Relaxed structures from a DFT study of Ti on Si's site at the C core of the Frank partial of vacancy type in SiC (P63mc)

They can include metastable forms and reference structures, such as a clean host or a free molecule. Learned potentials proposed many of the starting structures, and made any amorphous part.

The defect in the dipole's cell (C360Si359Ti), relaxed in r2SCAN:
720
Lattice="15.9459 -19.0004 0.0069 16.0182 19.0004 0.1043 0 0 12.3107" pbc="T T T"
C 15.935 -9.074 0.031
Si 19.473 -8.433 0.049
C 21.251 -8.994 0.052
C 14.193 -6.486 0.051
C 19.479 -6.545 0.071
Si 15.979 -5.928 0.068
Si 21.234 -5.864 0.074
C 16.025 -4.057 0.104
C 21.25 -3.998 0.094
C 10.7 -3.712 0.067
Si 17.789 -3.436 0.109
Si 12.535 -3.326 0.104
C 17.866 -1.563 0.148
Si 21.355 -0.913 0.15
C 9.018 2.977 0.093
Si 10.735 3.764 0.133
Si 21.25 3.989 0.145
Si 16.033 4.058 0.148
C 10.704 5.627 0.107
Si 7.125 5.758 0.061
C 21.278 5.85 0.106
C 16.013 5.932 0.12
Si 12.464 6.386 0.112
Si 17.772 6.571 0.113
C 7.129 7.663 0.062
C 12.473 8.263 0.093
C 17.77 8.463 0.09
Si 10.663 8.688 0.083
Si 15.993 9.08 0.089
C 10.664 10.569 0.064
C 12.654 -1.497 0.187
Si 16.124 -0.932 0.158
Si 10.934 -0.829 0.204
C 16.119 0.932 0.189
C 11.015 0.955 0.232
Si 14.381 1.553 0.197
Si 19.538 1.551 0.219
C 14.295 3.414 0.154
C 19.494 3.421 0.153
C 21.275 0.916 0.302
Ti 9.002 0.954 0.494
Si 6.384 0.2 1.302
C 25.259 0.46 1.346
C 7.987 -3.335 1.434
C 2.628 -2.905 1.449
Si 4.458 -2.316 1.43
C 4.504 -0.363 1.359
Si 0.794 0.323 1.429
C 16.79 -16.754 1.473
C 18.624 -14.203 1.523
C 13.236 -14.038 1.502
Si 15.035 -13.489 1.515
Si 20.414 -13.522 1.55
C 15.044 -11.57 1.544
C 9.732 -11.1 1.52
Si 13.287 -10.822 1.537
C 7.944 -8.391 1.505
Si 11.513 -8.148 1.541
C 6.16 -5.684 1.483
Si 7.965 -5.238 1.473
Si 24.226 -1.103 1.539
C 30.896 -0.306 1.54
Si 27.187 0.531 1.48
C 6.39 2.269 1.486
Si 2.674 2.875 1.474
C 20.405 -11.59 1.575
Si 18.61 -10.997 1.563
C 18.598 -9.097 1.581
C 13.265 -8.93 1.555
C 23.925 -8.742 1.6
Si 16.83 -8.456 1.577
Si 22.118 -8.303 1.596
C 16.842 -6.567 1.603
C 22.116 -6.435 1.61
C 11.516 -6.265 1.559
Si 18.608 -5.935 1.613
Si 13.335 -5.828 1.591
Si 23.864 -5.709 1.6
C 18.643 -4.062 1.641
C 13.388 -3.977 1.636
C 23.842 -3.889 1.597
Si 15.174 -3.414 1.647
Si 20.393 -3.403 1.641
Si 9.804 -3.012 1.605
Si 25.496 -2.975 1.592
C 29.11 -2.932 1.567
C 27.368 2.521 1.563
Si 29.19 3.026 1.577
Si 8.073 3.347 1.62
Si 23.879 3.799 1.577
C 8.033 5.247 1.621
C 23.935 5.645 1.589
Si 25.756 6.002 1.602
Si 9.788 6.11 1.638
Si 20.416 6.506 1.642
C 9.8 7.992 1.625
Si 7.984 8.38 1.605
C 15.126 8.425 1.632
C 20.418 8.388 1.622
Si 23.995 8.72 1.61
Si 13.332 8.946 1.628
Si 18.656 9.075 1.624
C 13.321 10.845 1.607
C 18.641 10.973 1.606
Si 11.512 11.302 1.601
Si 22.2 11.408 1.605
Si 16.858 11.632 1.604
C 11.496 13.218 1.589
C 16.84 13.555 1.584
Si 13.217 14.09 1.581
Si 18.637 14.169 1.58
Si 14.972 16.755 1.556
C 15.261 -1.549 1.693
C 20.486 -1.543 1.682
Si 13.529 -0.908 1.717
Si 18.726 -0.936 1.691
C 13.544 0.932 1.742
C 18.692 0.928 1.747
Si 16.954 1.563 1.725
C 11.678 3.333 1.69
C 16.896 3.44 1.69
C 22.094 3.359 1.688
Si 13.409 3.994 1.687
Si 18.642 4.055 1.687
C 13.375 5.847 1.657
C 18.642 5.931 1.656
Si 15.128 6.538 1.654
C 9.872 -1.161 1.781
Si 11.793 1.516 1.769
Si 22.167 1.514 1.879
C 8.631 -0.175 2.229
C 7.213 -0.654 2.724
Si 24.479 1.275 2.832
Si 7.143 -2.568 2.944
Si 3.568 0.3 2.929
C 14.045 -16.692 3.006
Si 15.878 -16.099 3.016
C 15.917 -14.174 3.049
Si 12.384 -13.298 3.045
Si 8.846 -7.854 3.045
C 8.829 -5.956 3.028
Si 5.298 -4.97 3.015
C 5.319 -3.04 2.982
C 1.721 -0.328 2.96
C 28.061 -0.269 3.041
C 3.599 2.232 3.003
Si 5.424 2.899 3.036
Si 17.717 -13.558 3.064
C 17.719 -11.638 3.094
C 12.385 -11.384 3.072
Si 15.944 -10.97 3.088
Si 21.266 -10.882 3.122
Si 10.638 -10.57 3.062
C 15.935 -9.074 3.109
C 21.252 -8.994 3.129
C 10.6 -8.679 3.073
Si 14.178 -8.365 3.101
Si 19.473 -8.433 3.126
Si 24.799 -8.037 3.14
C 14.193 -6.486 3.127
C 19.479 -6.545 3.149
C 24.8 -6.166 3.138
Si 15.979 -5.928 3.144
Si 10.655 -5.57 3.096
Si 26.521 -5.265 3.134
C 10.697 -3.702 3.144
Si 22.989 -3.315 3.136
C 26.492 -3.335 3.128
Si 28.158 -2.332 3.101
C 23.153 -1.419 3.11
Si 29.963 0.356 3.075
C 24.7 3.092 3.094
Si 26.546 3.324 3.112
C 5.393 4.866 3.081
C 26.604 5.246 3.137
Si 7.121 5.757 3.146
Si 23.076 6.327 3.14
C 7.128 7.662 3.144
C 23.078 8.201 3.148
C 10.664 10.568 3.142
C 21.302 10.841 3.146
C 15.975 10.981 3.147
Si 14.175 11.554 3.142
Si 19.533 11.578 3.144
C 14.147 13.495 3.123
C 19.517 13.493 3.124
Si 15.927 14.187 3.12
C 15.902 16.116 3.099
Si 17.726 16.747 3.09
Si 21.234 -5.864 3.152
C 16.025 -4.057 3.179
C 21.251 -3.998 3.171
Si 17.789 -3.436 3.185
Si 12.538 -3.329 3.179
C 17.865 -1.563 3.224
Si 16.122 -0.933 3.232
Si 21.355 -0.913 3.227
C 8.994 2.874 3.194
C 14.293 3.413 3.231
C 19.494 3.421 3.23
Si 10.74 3.753 3.221
Si 21.25 3.989 3.223
Si 16.032 4.057 3.225
C 10.693 5.612 3.187
C 21.278 5.849 3.183
C 16.012 5.931 3.197
Si 12.462 6.379 3.191
Si 17.772 6.57 3.191
C 12.47 8.258 3.171
C 17.77 8.462 3.168
Si 10.662 8.687 3.162
Si 21.321 8.952 3.157
Si 15.993 9.078 3.167
C 12.662 -1.502 3.255
Si 10.942 -0.859 3.29
C 11.016 0.927 3.348
C 16.115 0.932 3.261
Si 14.376 1.553 3.27
Si 19.538 1.551 3.296
C 21.275 0.916 3.379
Si 9.197 1.026 3.514
Si 6.325 0.19 4.345
C 4.476 -0.374 4.442
C 25.259 0.46 4.424
C 16.788 -16.755 4.55
C 7.989 -3.338 4.509
C 2.618 -2.91 4.529
Si 4.443 -2.325 4.509
Si 0.79 0.322 4.508
C 18.622 -14.203 4.599
C 13.236 -14.038 4.579
Si 15.035 -13.489 4.592
Si 20.411 -13.522 4.626
C 15.044 -11.57 4.621
C 9.732 -11.1 4.597
Si 18.61 -10.997 4.64
Si 13.287 -10.822 4.615
C 13.266 -8.93 4.633
C 7.944 -8.391 4.583
Si 11.513 -8.147 4.617
C 11.516 -6.264 4.634
C 6.159 -5.685 4.56
Si 7.966 -5.238 4.554
C 29.109 -2.932 4.645
Si 24.226 -1.102 4.617
C 30.894 -0.307 4.618
Si 27.187 0.531 4.557
C 6.353 2.271 4.566
C 27.368 2.52 4.641
Si 2.672 2.875 4.551
Si 14.971 16.754 4.635
C 20.404 -11.59 4.651
C 18.598 -9.097 4.659
C 23.925 -8.743 4.678
Si 16.83 -8.456 4.654
Si 22.118 -8.304 4.673
C 16.842 -6.567 4.68
C 22.116 -6.435 4.688
Si 18.608 -5.936 4.69
Si 13.336 -5.829 4.667
Si 23.864 -5.709 4.678
C 18.643 -4.063 4.718
C 13.391 -3.979 4.711
C 23.842 -3.889 4.675
Si 15.176 -3.415 4.723
Si 20.393 -3.403 4.718
Si 9.807 -3.011 4.689
Si 25.496 -2.975 4.67
Si 29.191 3.026 4.654
Si 8.041 3.311 4.709
Si 23.879 3.799 4.654
C 8.032 5.222 4.694
C 23.935 5.645 4.667
C 13.374 5.844 4.735
C 18.642 5.931 4.734
Si 25.756 6.002 4.68
Si 9.781 6.102 4.719
Si 15.128 6.537 4.732
Si 20.416 6.506 4.72
C 9.799 7.986 4.702
Si 7.984 8.379 4.682
C 15.125 8.424 4.71
C 20.418 8.388 4.701
Si 23.995 8.72 4.688
Si 13.331 8.944 4.706
Si 18.655 9.074 4.704
C 13.32 10.844 4.685
C 18.64 10.971 4.687
Si 11.512 11.302 4.678
Si 22.2 11.407 4.684
Si 16.857 11.631 4.683
C 11.496 13.217 4.667
C 16.837 13.552 4.663
Si 13.217 14.089 4.659
Si 18.632 14.165 4.658
C 15.265 -1.551 4.768
C 20.487 -1.543 4.759
Si 13.535 -0.912 4.79
Si 18.727 -0.936 4.767
C 13.557 0.929 4.819
C 18.692 0.928 4.823
Si 16.954 1.563 4.8
C 11.68 3.325 4.772
C 16.896 3.439 4.767
C 22.094 3.358 4.766
Si 13.412 3.992 4.765
Si 18.642 4.055 4.764
C 9.931 -1.176 4.875
Si 11.817 1.51 4.863
Si 22.167 1.513 4.957
C 8.752 -0.075 5.17
C 7.272 -0.566 5.732
Si 24.479 1.275 5.909
Si 7.173 -2.52 6.001
C 1.716 -0.328 6.04
Si 3.561 0.298 6.01
C 14.045 -16.692 6.084
Si 15.878 -16.099 6.095
C 15.917 -14.174 6.127
Si 17.717 -13.558 6.142
Si 12.385 -13.298 6.123
C 12.386 -11.384 6.149
Si 10.639 -10.571 6.139
C 10.601 -8.68 6.149
Si 8.847 -7.854 6.123
C 8.831 -5.956 6.106
Si 5.309 -4.956 6.092
C 5.34 -3.013 6.057
C 28.061 -0.269 6.119
C 3.59 2.232 6.083
Si 5.409 2.903 6.111
C 17.719 -11.638 6.172
Si 15.944 -10.97 6.165
Si 21.266 -10.884 6.199
C 15.936 -9.074 6.186
C 21.252 -8.995 6.207
Si 14.178 -8.366 6.178
Si 19.473 -8.434 6.204
Si 24.799 -8.037 6.217
C 14.194 -6.487 6.203
C 19.479 -6.545 6.226
C 24.8 -6.166 6.216
Si 15.98 -5.928 6.222
Si 21.234 -5.864 6.229
Si 10.659 -5.573 6.174
Si 26.521 -5.265 6.212
C 21.25 -3.998 6.249
C 10.704 -3.708 6.221
Si 22.989 -3.315 6.213
C 26.492 -3.335 6.206
Si 28.158 -2.332 6.179
C 23.152 -1.419 6.188
Si 29.963 0.356 6.154
C 24.7 3.092 6.172
Si 26.546 3.324 6.19
C 5.387 4.869 6.159
C 26.604 5.247 6.214
Si 7.121 5.75 6.22
Si 23.076 6.327 6.217
C 7.129 7.657 6.218
C 23.078 8.202 6.226
C 12.47 8.257 6.249
C 17.769 8.462 6.247
Si 10.662 8.686 6.239
Si 21.322 8.952 6.236
Si 15.993 9.078 6.245
C 10.664 10.567 6.219
C 21.303 10.842 6.225
C 15.974 10.981 6.225
Si 14.175 11.554 6.22
Si 19.537 11.582 6.221
C 14.146 13.495 6.201
C 19.525 13.502 6.201
Si 15.927 14.187 6.198
C 15.901 16.116 6.178
Si 17.723 16.747 6.169
C 16.027 -4.058 6.256
Si 17.791 -3.436 6.263
Si 12.544 -3.334 6.255
C 17.868 -1.564 6.3
C 12.684 -1.508 6.335
Si 16.128 -0.934 6.308
Si 21.355 -0.913 6.304
C 16.123 0.931 6.338
Si 14.387 1.552 6.348
C 8.993 2.869 6.273
C 14.296 3.412 6.308
C 19.494 3.421 6.308
Si 10.738 3.751 6.301
Si 21.25 3.988 6.3
Si 16.034 4.057 6.302
C 10.692 5.61 6.265
C 21.278 5.849 6.261
C 16.013 5.931 6.275
Si 12.461 6.379 6.269
Si 17.772 6.57 6.269
Si 10.974 -0.864 6.377
C 11.045 0.924 6.435
Si 19.537 1.551 6.373
C 21.274 0.916 6.456
Si 9.227 1.03 6.571
Si 6.36 0.229 7.398
C 4.496 -0.361 7.513
C 25.259 0.46 7.501
C 16.787 -16.755 7.63
C 6.164 -5.678 7.637
Si 7.969 -5.229 7.627
C 7.997 -3.321 7.578
C 2.627 -2.904 7.606
Si 4.456 -2.31 7.584
Si 0.792 0.322 7.589
Si 27.187 0.531 7.635
C 6.356 2.285 7.641
Si 2.67 2.875 7.631
C 18.622 -14.203 7.678
C 13.236 -14.038 7.657
Si 15.035 -13.489 7.67
Si 20.41 -13.519 7.705
C 15.044 -11.571 7.699
C 20.403 -11.588 7.729
C 9.732 -11.1 7.675
Si 18.609 -10.997 7.718
Si 13.288 -10.823 7.692
C 18.598 -9.096 7.736
C 13.267 -8.931 7.71
Si 16.829 -8.456 7.732
C 7.945 -8.39 7.66
Si 11.515 -8.15 7.694
C 11.52 -6.27 7.71
Si 13.338 -5.832 7.745
Si 25.495 -2.975 7.748
C 29.109 -2.932 7.723
Si 24.225 -1.103 7.694
C 30.895 -0.306 7.697
C 27.368 2.52 7.719
Si 29.19 3.026 7.732
Si 23.879 3.799 7.732
C 23.935 5.645 7.744
C 11.496 13.217 7.744
C 16.841 13.555 7.74
Si 13.217 14.09 7.737
Si 18.637 14.171 7.735
Si 14.972 16.755 7.713
C 23.925 -8.742 7.754
Si 22.118 -8.303 7.751
C 16.841 -6.566 7.758
C 22.116 -6.435 7.765
Si 18.607 -5.935 7.768
Si 23.864 -5.709 7.755
C 18.642 -4.062 7.796
C 13.396 -3.983 7.788
C 23.842 -3.889 7.753
Si 15.18 -3.417 7.801
Si 20.393 -3.404 7.796
Si 9.817 -3.011 7.763
C 15.277 -1.553 7.846
C 20.486 -1.543 7.837
Si 18.726 -0.937 7.846
Si 8.044 3.315 7.786
C 11.686 3.327 7.848
C 16.898 3.439 7.844
C 22.094 3.358 7.843
Si 13.416 3.994 7.843
Si 18.643 4.055 7.842
C 8.032 5.225 7.77
C 13.376 5.845 7.812
C 18.643 5.931 7.811
Si 25.756 6.002 7.758
Si 9.781 6.104 7.796
Si 15.129 6.538 7.81
Si 20.417 6.506 7.798
C 9.798 7.988 7.779
Si 7.983 8.381 7.757
C 15.125 8.425 7.788
C 20.419 8.389 7.778
Si 23.995 8.721 7.766
Si 13.331 8.944 7.784
Si 18.656 9.076 7.781
C 13.32 10.844 7.762
C 18.642 10.974 7.764
Si 11.512 11.302 7.756
Si 22.202 11.411 7.761
Si 16.858 11.633 7.76
C 9.947 -1.176 7.945
Si 13.552 -0.913 7.868
C 13.574 0.929 7.898
C 18.694 0.927 7.901
Si 11.839 1.513 7.943
Si 16.957 1.562 7.879
Si 22.166 1.513 8.035
C 8.767 -0.06 8.212
C 7.286 -0.553 8.791
Si 24.479 1.275 8.987
C 5.348 -3.006 9.132
Si 7.182 -2.511 9.071
C 1.728 -0.325 9.119
Si 3.581 0.304 9.086
C 14.044 -16.692 9.163
Si 15.878 -16.099 9.173
C 15.917 -14.174 9.205
Si 17.717 -13.557 9.221
Si 12.385 -13.298 9.201
C 12.386 -11.384 9.227
Si 15.944 -10.97 9.244
Si 10.639 -10.57 9.217
C 10.601 -8.679 9.227
Si 8.847 -7.852 9.199
C 8.832 -5.953 9.181
Si 10.662 -5.58 9.247
Si 5.313 -4.95 9.168
C 28.061 -0.269 9.197
Si 29.963 0.356 9.232
C 3.597 2.236 9.163
Si 5.416 2.909 9.188
C 24.7 3.092 9.249
C 5.389 4.872 9.236
Si 17.731 16.75 9.247
C 17.72 -11.638 9.25
Si 21.265 -10.881 9.276
C 15.935 -9.074 9.264
C 21.25 -8.993 9.285
Si 14.178 -8.365 9.257
Si 19.472 -8.433 9.282
Si 24.799 -8.037 9.295
C 14.193 -6.486 9.284
C 19.478 -6.545 9.304
C 24.799 -6.166 9.293
Si 15.979 -5.928 9.301
Si 21.233 -5.864 9.307
Si 26.521 -5.265 9.29
C 16.026 -4.057 9.337
C 21.25 -3.998 9.327
C 10.713 -3.721 9.289
Si 17.79 -3.436 9.342
Si 12.55 -3.338 9.331
Si 22.988 -3.315 9.291
C 26.492 -3.335 9.284
Si 28.158 -2.332 9.257
C 23.152 -1.419 9.265
C 9.001 2.876 9.346
Si 26.546 3.324 9.268
C 26.604 5.247 9.292
C 10.694 5.615 9.341
Si 7.118 5.762 9.291
C 21.278 5.849 9.339
Si 23.076 6.328 9.295
Si 12.463 6.381 9.347
Si 17.773 6.571 9.346
C 7.126 7.666 9.291
C 23.078 8.202 9.303
C 12.471 8.259 9.326
C 17.77 8.464 9.324
Si 10.662 8.688 9.315
Si 21.322 8.954 9.313
Si 15.994 9.08 9.323
C 10.664 10.569 9.296
C 21.304 10.844 9.302
C 15.975 10.983 9.303
Si 14.176 11.555 9.297
Si 19.539 11.585 9.299
C 14.148 13.497 9.279
C 19.529 13.506 9.278
Si 15.929 14.189 9.275
C 15.905 16.118 9.255
C 17.867 -1.564 9.382
C 12.698 -1.513 9.408
Si 10.997 -0.868 9.438
Si 16.126 -0.934 9.391
Si 21.355 -0.914 9.382
C 16.127 0.931 9.419
Si 14.393 1.553 9.429
C 14.299 3.413 9.386
C 19.493 3.421 9.386
Si 10.745 3.758 9.376
Si 21.25 3.988 9.378
Si 16.036 4.058 9.38
C 16.014 5.932 9.352
C 11.064 0.92 9.502
C 21.274 0.916 9.534
Si 19.537 1.551 9.452
Si 9.256 1.041 9.629
Si 6.388 0.244 10.484
C 4.521 -0.357 10.597
C 25.259 0.46 10.579
C 16.79 -16.754 10.707
C 13.236 -14.038 10.735
Si 15.035 -13.489 10.748
C 7.945 -8.39 10.737
C 6.165 -5.677 10.714
Si 7.969 -5.229 10.704
C 8.002 -3.32 10.656
C 2.634 -2.9 10.684
Si 4.466 -2.307 10.661
Si 0.796 0.323 10.664
Si 27.187 0.532 10.713
C 6.373 2.29 10.719
Si 2.674 2.876 10.709
C 18.624 -14.202 10.756
Si 20.414 -13.521 10.784
C 15.044 -11.57 10.777
C 20.405 -11.589 10.808
C 9.732 -11.1 10.752
Si 18.61 -10.997 10.796
Si 13.288 -10.823 10.77
C 18.598 -9.096 10.814
C 13.266 -8.93 10.789
C 23.924 -8.741 10.832
Si 16.829 -8.456 10.81
Si 22.117 -8.303 10.828
Si 11.514 -8.148 10.773
C 16.842 -6.566 10.837
C 22.116 -6.435 10.843
C 11.517 -6.267 10.791
Si 18.607 -5.935 10.847
Si 13.336 -5.829 10.826
Si 23.864 -5.709 10.833
C 23.842 -3.889 10.831
Si 9.829 -3.037 10.826
Si 25.495 -2.975 10.825
C 29.11 -2.931 10.8
Si 24.226 -1.103 10.772
C 30.897 -0.305 10.774
C 27.368 2.521 10.796
Si 29.19 3.026 10.81
Si 23.879 3.799 10.81
C 8.028 5.25 10.835
C 23.935 5.645 10.822
Si 25.756 6.002 10.835
Si 7.983 8.381 10.834
Si 23.995 8.721 10.843
C 13.321 10.846 10.839
C 18.642 10.976 10.841
Si 11.512 11.303 10.833
Si 22.202 11.412 10.838
Si 16.859 11.634 10.837
C 11.496 13.218 10.822
C 16.843 13.557 10.818
Si 13.217 14.09 10.814
Si 18.641 14.174 10.813
Si 14.973 16.756 10.79
C 18.642 -4.062 10.875
C 13.391 -3.978 10.873
Si 15.176 -3.415 10.882
Si 20.393 -3.403 10.874
C 15.266 -1.551 10.93
C 20.486 -1.543 10.915
Si 18.726 -0.936 10.925
Si 8.068 3.344 10.861
C 11.69 3.338 10.92
C 16.897 3.439 10.924
C 22.094 3.358 10.921
Si 13.417 3.997 10.919
Si 18.642 4.055 10.921
C 13.379 5.849 10.889
C 18.643 5.931 10.889
Si 9.784 6.112 10.873
Si 15.13 6.54 10.887
Si 20.416 6.507 10.876
C 9.799 7.993 10.856
C 15.126 8.426 10.865
C 20.419 8.389 10.855
Si 13.332 8.947 10.861
Si 18.656 9.076 10.858
C 9.973 -1.214 10.981
Si 13.537 -0.907 10.954
C 13.571 0.933 10.973
C 18.693 0.928 10.981
Si 11.83 1.524 11.02
Si 16.956 1.563 10.96
Si 22.166 1.513 11.113
C 8.83 -0.153 11.179
C 7.374 -0.542 11.881
Si 24.479 1.275 12.065
C 14.045 -16.692 12.24
Si 5.316 -4.951 12.246
C 5.357 -3 12.21
Si 7.199 -2.524 12.165
C 1.728 -0.325 12.194
Si 3.58 0.304 12.163
C 3.602 2.234 12.24
Si 15.879 -16.098 12.25
C 15.918 -14.173 12.282
Si 17.718 -13.557 12.298
Si 12.384 -13.298 12.278
C 17.72 -11.638 12.328
C 12.385 -11.384 12.305
Si 15.944 -10.97 12.321
Si 10.638 -10.57 12.295
C 10.6 -8.679 12.306
Si 14.178 -8.365 12.335
Si 8.846 -7.854 12.277
C 8.829 -5.955 12.259
Si 10.657 -5.576 12.331
Si 28.158 -2.332 12.334
C 23.153 -1.419 12.343
C 28.061 -0.269 12.274
Si 29.963 0.356 12.308
Si 5.425 2.898 12.265
C 24.7 3.092 12.327
Si 26.546 3.325 12.345
C 5.395 4.866 12.317
C 15.905 16.118 12.332
Si 17.73 16.75 12.323
Si 21.266 -10.882 12.355
Si 24.799 -8.037 12.373
C 24.799 -6.166 12.371
Si 26.521 -5.265 12.367
Si 22.989 -3.315 12.369
C 26.492 -3.335 12.361
C 26.604 5.247 12.37
Si 23.076 6.328 12.373
C 23.078 8.202 12.38
Si 21.322 8.953 12.39
C 21.304 10.843 12.378
C 15.975 10.983 12.38
Si 14.175 11.555 12.375
Si 19.539 11.584 12.376
C 14.148 13.497 12.356
C 19.53 13.507 12.356
Si 15.929 14.189 12.352
